Relaxed structures: BeAg2SnSe4

Biaxial strain was applied to BeAg2SnSe4 in the (001) plane. Positive strain is tensile. The atoms and the rest of the lattice relaxed, so that the only stress is the imposed one.

BeAg2SnSe4 (I-42m), -1% biaxial strain in the (001) plane, relaxed in r2SCAN (VASP):
{"group": "I-42m", "cell": {"a": 5.499, "c": 12.828}, "sites": [["Ag", "4d", 0, 0.5, 0.25], ["Be", "2a", 0, 0, 0], ["Se", "8i", 0.2254, 0.2254, 0.1112], ["Sn", "2b", 0, 0, 0.5]]}

BeAg2SnSe4 (I-42m), -1% biaxial strain in the (001) plane, relaxed in PBEsol (VASP):
{"group": "I-42m", "cell": {"a": 5.489, "c": 12.545}, "sites": [["Ag", "4d", 0, 0.5, 0.25], ["Be", "2a", 0, 0, 0], ["Se", "8i", 0.2233, 0.2233, 0.1137], ["Sn", "2b", 0, 0, 0.5]]}

BeAg2SnSe4 (I-42m), +1% biaxial strain in the (001) plane, relaxed in r2SCAN (VASP):
{"group": "I-42m", "cell": {"a": 5.61, "c": 12.544}, "sites": [["Ag", "4d", 0, 0.5, 0.25], ["Be", "2a", 0, 0, 0], ["Se", "8i", 0.2264, 0.2264, 0.1117], ["Sn", "2b", 0, 0, 0.5]]}

BeAg2SnSe4 (I-42m), +1% biaxial strain in the (001) plane, relaxed in PBEsol (VASP):
{"group": "I-42m", "cell": {"a": 5.6, "c": 12.249}, "sites": [["Ag", "4d", 0, 0.5, 0.25], ["Be", "2a", 0, 0, 0], ["Se", "8i", 0.2242, 0.2242, 0.1143], ["Sn", "2b", 0, 0, 0.5]]}

BeAg2SnSe4 (I-42m), +2% biaxial strain in the (001) plane, relaxed in r2SCAN (VASP):
{"group": "I-42m", "cell": {"a": 5.666, "c": 12.398}, "sites": [["Ag", "4d", 0, 0.5, 0.25], ["Be", "2a", 0, 0, 0], ["Se", "8i", 0.2268, 0.2268, 0.1119], ["Sn", "2b", 0, 0, 0.5]]}

BeAg2SnSe4 (I-42m), +2% biaxial strain in the (001) plane, relaxed in PBEsol (VASP):
{"group": "I-42m", "cell": {"a": 5.656, "c": 12.096}, "sites": [["Ag", "4d", 0, 0.5, 0.25], ["Be", "2a", 0, 0, 0], ["Se", "8i", 0.2245, 0.2245, 0.1146], ["Sn", "2b", 0, 0, 0.5]]}

BeAg2SnSe4 (I-42m), +2% biaxial strain in the (001) plane, other dimensions held, relaxed in r2SCAN (VASP):
{"group": "I-42m", "cell": {"a": 5.666, "c": 12.688}, "sites": [["Ag", "4d", 0, 0.5, 0.25], ["Be", "2a", 0, 0, 0], ["Se", "8i", 0.2273, 0.2273, 0.1112], ["Sn", "2b", 0, 0, 0.5]]}

BeAg2SnSe4 (I-42m), +2% biaxial strain in the (001) plane, other dimensions held, relaxed in PBEsol (VASP):
{"group": "I-42m", "cell": {"a": 5.656, "c": 12.399}, "sites": [["Ag", "4d", 0, 0.5, 0.25], ["Be", "2a", 0, 0, 0], ["Se", "8i", 0.2252, 0.2252, 0.114], ["Sn", "2b", 0, 0, 0.5]]}
